Relaxed surfaces of Te2ZnGe (P3m1)

Miller indices refer to the conventional cell with roughly a = 4.2 Å, c = 14.2 Å. A slab's termination, or an adsorbate's site, needn't be the most stable one. Unless it was free, the lattice is the bulk crystal's, which may come from another functional.

A (11-20) slab (10 Ge, 20 Te and 10 Zn atoms), relaxed in r2SCAN+rVV10:
40
Lattice="7.3594 0 0 0 14.2183 0 0 0 22.7579" pbc="T T F"
Te 6.151 3.737 6.885
Te 1.12 7.249 6.986
Te 3.902 14.105 7.088
Te 6.182 10.586 7.155
Ge 3.439 8.5 7.347
Ge 0.985 12.097 7.366
Zn 5.956 1.305 7.65
Zn 0.978 4.805 7.711
Ge 4.888 12.196 8.965
Zn 2.703 0.914 9.171
Te 2.602 3.551 9.237
Zn 5.073 4.447 9.16
Ge 7.207 8.722 9.173
Te 2.488 10.569 9.16
Te 0.207 14.17 9.228
Te 4.855 7.129 9.277
Zn 6.191 0.906 11.379
Te 6.267 3.569 11.379
Zn 1.402 4.464 11.379
Te 1.166 7.071 11.379
Ge 3.511 8.397 11.379
Te 6.237 10.524 11.379
Ge 1.132 11.864 11.379
Te 3.796 14.169 11.379
Te 2.602 3.551 13.52
Te 4.855 7.129 13.48
Te 0.207 14.17 13.53
Zn 2.703 0.914 13.587
Zn 5.073 4.447 13.598
Ge 7.207 8.722 13.585
Te 2.488 10.569 13.597
Ge 4.888 12.196 13.793
Zn 0.978 4.805 15.047
Zn 5.956 1.305 15.108
Ge 3.439 8.5 15.411
Ge 0.985 12.097 15.392
Te 6.182 10.586 15.603
Te 3.902 14.105 15.669
Te 1.12 7.249 15.772
Te 6.151 3.737 15.872

A (11-21) slab (10 Ge, 20 Te and 10 Zn atoms), relaxed in r2SCAN+rVV10 with the first 16 atoms held:
40
Lattice="7.3594 0 0 3.6797 14.3761 0 0 0 24.4462" pbc="T T F"
Te 8.586 6.772 10.288
Ge 3.68 8.165 10.496
Te 6.133 10.197 10.8
Ge 8.586 11.625 11.013
Te 3.68 13.763 11.332
Zn 2.453 0.354 11.477
Te 2.453 2.965 11.867
Zn 4.906 3.834 11.997
Te 4.906 6.458 12.389
Ge 7.359 7.851 12.597
Te 9.812 9.884 12.901
Ge 4.906 11.311 13.114
Te 7.359 13.449 13.433
Zn 6.133 0.04 13.578
Te 6.133 2.652 13.968
Zn 1.227 3.52 14.098
Te 3.694 14.313 7.158
Te 2.349 3.751 7.44
Zn 2.113 1.22 7.909
Te 4.79 7.23 8.119
Zn 4.525 4.69 8.41
Ge 7.128 8.519 8.732
Te 9.74 10.565 8.818
Ge 4.44 12.285 8.991
Zn 6.06 0.697 9.267
Te 7.366 14.047 9.261
Te 6.165 3.273 9.773
Zn 1.285 4.142 9.787
Te 8.558 6.177 14.531
Ge 3.646 7.604 14.832
Te 6.235 9.529 15.003
Zn 2.222 0.199 15.212
Ge 8.738 10.983 15.204
Zn 4.508 3.632 15.696
Te 3.702 13.236 15.672
Te 2.292 2.513 16.305
Ge 7.155 7.296 16.586
Te 4.815 5.933 16.783
Te 2.634 9.382 17.025
Ge 4.766 10.962 16.962

A (11-22) slab (12 Ge, 24 Te and 12 Zn atoms), relaxed in r2SCAN+rVV10 with the first 20 atoms held:
48
Lattice="7.3594 0 0 0 14.8396 0 0 0 26.8878" pbc="T T F"
Te 1.227 6.256 11.212
Te 0 13.637 11.201
Zn 2.453 14.574 11.481
Ge 3.68 7.605 11.616
Te 2.453 2.265 12.237
Te 6.133 9.575 12.204
Zn 4.906 3.106 12.488
Ge 1.227 10.958 12.618
Te 4.906 5.648 13.248
Te 3.68 13.029 13.237
Zn 6.133 13.966 13.516
Ge 0 6.997 13.651
Te 2.453 8.967 14.24
Te 6.133 1.656 14.273
Zn 1.227 2.498 14.524
Ge 4.906 10.349 14.653
Te 1.227 5.039 15.284
Te 0 12.421 15.272
Zn 2.453 13.357 15.552
Ge 3.68 6.389 15.687
Te -0.001 14.73 7.191
Te 2.369 3.644 7.997
Zn 2.088 1.079 8.084
Te 5.931 10.815 8.221
Ge 0.738 12.411 8.714
Zn 4.538 4.516 9.075
Te 4.596 7.104 9.063
Te 3.703 14.208 9.212
Zn 6.077 0.409 9.391
Ge 6.887 8.566 9.647
Te 6.187 2.913 10.224
Te 2.392 10.142 10.31
Zn 1.327 3.784 10.394
Ge 4.688 11.598 10.532
Te 6.155 8.389 16.237
Te 2.512 1.034 16.33
Ge 1.239 9.739 16.565
Zn 5.01 1.804 16.654
Zn 5.904 13.246 17.238
Te 4.966 4.422 17.269
Te 3.699 11.876 17.535
Ge 0.066 5.755 17.667
Zn 0.935 1.773 18.201
Te 2.568 7.834 18.339
Ge 4.801 9.436 18.425
Te 6.089 0.548 18.68
Te 1.295 3.999 19.471
Ge 3.633 5.413 19.45

A (01-13) slab (8 Ge, 16 Te and 8 Zn atoms), relaxed in r2SCAN+rVV10 with the first 14 atoms held:
32
Lattice="4.2489 0 0 -2.1245 18.0006 0 0 0 24.7946" pbc="T T F"
Zn 2.124 7.325 10.467
Te 2.124 2.268 11.287
Te 0 15.917 11.56
Ge 2.124 17.809 11.644
Zn 0 3.793 11.656
Te 0 11.676 11.746
Ge 2.124 13.541 11.852
Te 2.124 8.135 12.943
Zn 0 9.581 13.373
Te 0 4.525 14.193
Te 0 0.173 14.466
Ge 2.124 2.065 14.55
Zn 2.124 6.049 14.562
Te 2.124 13.933 14.653
Te 2.125 3.42 6.923
Zn 0.001 4.338 7.984
Zn 2.126 1.457 8.666
Te 2.126 17.948 8.72
Te 2.117 9.308 8.802
Ge 0.006 15.397 8.838
Te 2.13 13.602 8.906
Ge -0.009 11.061 9.022
Te 0 5.856 10.098
Ge -0.002 15.752 14.824
Zn 2.123 11.776 15.87
Te -0.002 10.393 16.001
Zn 0 7.993 16.862
Ge -0.007 4.122 17.032
Te 2.125 6.675 17.221
Ge 2.125 17.89 17.284
Te 2.116 2.403 17.357
Te 0 16.122 17.564

A (01-12) slab (16 Ge, 32 Te and 16 Zn atoms), relaxed in r2SCAN+rVV10 with the first 24 atoms held:
64
Lattice="8.4979 0 0 0 16.01 0 0 0 27.3315" pbc="T T F"
Ge 0 15.231 11.41
Ge 4.249 15.231 11.41
Te 2.124 1.705 11.506
Te 6.373 1.705 11.506
Zn 2.124 6.826 11.617
Zn 6.373 6.826 11.617
Zn 0 3.137 12.146
Zn 4.249 3.137 12.146
Te 0 10.873 13.666
Te 4.249 10.873 13.666
Ge 2.124 12.688 14.108
Ge 6.373 12.688 14.108
Te 2.124 7.173 14.2
Te 6.373 7.173 14.2
Te 0 15.077 14.252
Te 4.249 15.077 14.252
Ge 2.124 0.912 14.678
Ge 6.373 0.912 14.678
Te 0 3.396 14.773
Te 4.249 3.396 14.773
Zn 0 8.517 14.885
Zn 4.249 8.517 14.885
Zn 2.124 4.828 15.413
Zn 6.373 4.828 15.413
Te 0 7.365 7.12
Te 2.079 3.653 7.435
Te 6.418 3.653 7.435
Ge 1.846 9.29 7.662
Ge 6.652 9.29 7.662
Te 0 11.413 7.755
Te 4.249 11.7 7.82
Ge 2.397 13.651 8.317
Ge 6.101 13.651 8.317
Te 4.249 15.912 8.283
Zn 0 4.966 8.369
Zn 4.249 4.362 8.541
Te 0 15.845 8.547
Zn 2.042 1.46 8.819
Zn 6.456 1.46 8.819
Te 2.112 9.191 10.43
Te 6.386 9.191 10.43
Ge 4.249 11.025 10.604
Ge 0 11.032 10.676
Te 4.249 5.473 10.935
Te 0 5.463 10.969
Te 2.134 13.37 11.071
Te 6.364 13.37 11.071
Te 2.097 12.63 16.926
Te 6.401 12.63 16.926
Ge 0 14.483 16.993
Te 4.249 8.822 17.425
Te 2.138 0.773 17.469
Te 6.36 0.773 17.469
Ge 0 2.552 17.504
Ge 4.249 2.553 17.482
Te 0 9.194 17.773
Zn 4.249 6.353 17.96
Zn 0 6.663 18.033
Te 2.051 5.089 18.092
Te 6.447 5.089 18.092
Ge 4.249 13.73 18.285
Zn 2.376 10.412 18.365
Zn 6.121 10.412 18.365
Te 4.249 11.551 19.998

A (11-23) slab (12 Ge, 24 Te and 12 Zn atoms), relaxed in r2SCAN+rVV10 with the first 20 atoms held:
48
Lattice="7.3594 0 0 3.6797 15.5814 0 0 0 27.4534" pbc="T T F"
Zn 6.133 14.749 11.407
Te 2.453 9.698 11.471
Te 8.586 5.668 11.993
Ge 4.906 11.015 12.061
Te 2.453 1.577 12.487
Ge 3.68 6.954 12.569
Zn 4.906 2.379 12.846
Te 7.359 12.988 12.946
Zn 9.812 13.88 13.346
Te 6.133 8.829 13.41
Te 4.906 4.799 13.931
Ge 8.586 10.146 14
Te 6.133 0.708 14.426
Ge 7.359 6.085 14.508
Zn 1.227 1.51 14.785
Te 3.68 12.119 14.884
Te 2.453 7.96 15.348
Zn 6.133 13.011 15.284
Te 1.227 3.93 15.87
Ge 4.906 9.277 15.939
Te 3.758 15.525 7.051
Zn 2.071 1.127 8.138
Te 2.329 3.65 8.435
Ge 5.029 13.215 8.525
Te 7.31 14.806 9.026
Zn 6.234 0.093 9.309
Zn 4.543 4.203 9.61
Te 6.125 10.603 9.648
Te 4.776 6.728 9.993
Te 6.147 2.424 10.526
Ge 8.369 11.825 10.494
Zn 1.288 3.283 10.813
Ge 7.128 7.804 10.888
Te 3.69 13.901 10.941
Te 6.146 15.407 16.333
Ge 3.644 5.251 16.547
Zn 4.92 0.631 16.81
Te 7.349 11.258 16.802
Zn 9.464 12.717 16.87
Te 6.152 7.151 17.177
Te 4.916 3.092 17.724
Ge 8.515 8.339 17.761
Zn 0.812 0.316 18.242
Ge 7.577 4.484 18.402
Te 9.672 14.606 18.587
Te 2.466 6.14 19.152
Te 1.148 2.287 19.844
Ge 3.487 3.677 19.985

A (01-11) slab (12 Ge, 24 Te and 12 Zn atoms), relaxed in r2SCAN+rVV10 with the first 20 atoms held:
48
Lattice="8.4979 0 0 -2.1245 14.6867 0 0 0 24.9469" pbc="T T F"
Zn 0 4.982 10.522
Zn 4.249 4.982 10.522
Ge 2.124 9.221 10.692
Ge 6.373 9.221 10.692
Te 0 11.518 11.365
Te 4.249 11.518 11.365
Ge 2.124 13.223 12.191
Ge 6.373 13.223 12.191
Te 2.124 0.936 12.836
Te 6.373 0.936 12.836
Te 0 4.747 13.117
Te 4.249 4.747 13.117
Te 2.124 8.472 13.42
Te 6.373 8.472 13.42
Zn 0 2.19 13.779
Zn 4.249 2.19 13.779
Zn 2.124 5.904 14.085
Zn 6.373 5.904 14.085
Ge 0 10.143 14.255
Ge 4.249 10.143 14.255
Ge -0.044 8.831 7.5
Te 6.419 10.533 7.946
Te 2.104 10.591 7.897
Ge -0.042 12.207 8.646
Ge 3.92 12.504 8.828
Te 2.129 3.914 9.424
Te 6.379 3.944 9.414
Te 2.148 14.652 9.408
Te 6.369 14.577 9.56
Zn 6.395 1.429 9.937
Te 4.242 7.601 9.875
Zn 2.054 1.413 9.991
Te 0.004 7.604 9.994
Te 2.128 12.535 14.962
Te 6.374 12.497 15.051
Ge 4.196 14.307 15.347
Ge 0.057 14.296 15.352
Te 0.034 1.948 16.495
Te 4.224 1.943 16.518
Zn 6.379 3.278 16.578
Zn 2.127 3.397 16.589
Te 6.383 5.843 16.826
Te 2.126 5.961 16.81
Zn 4.321 7.336 16.872
Zn -0.062 7.356 16.882
Te 4.125 9.808 17.109
Te 0.143 9.821 17.155
Ge 6.379 11.254 17.604
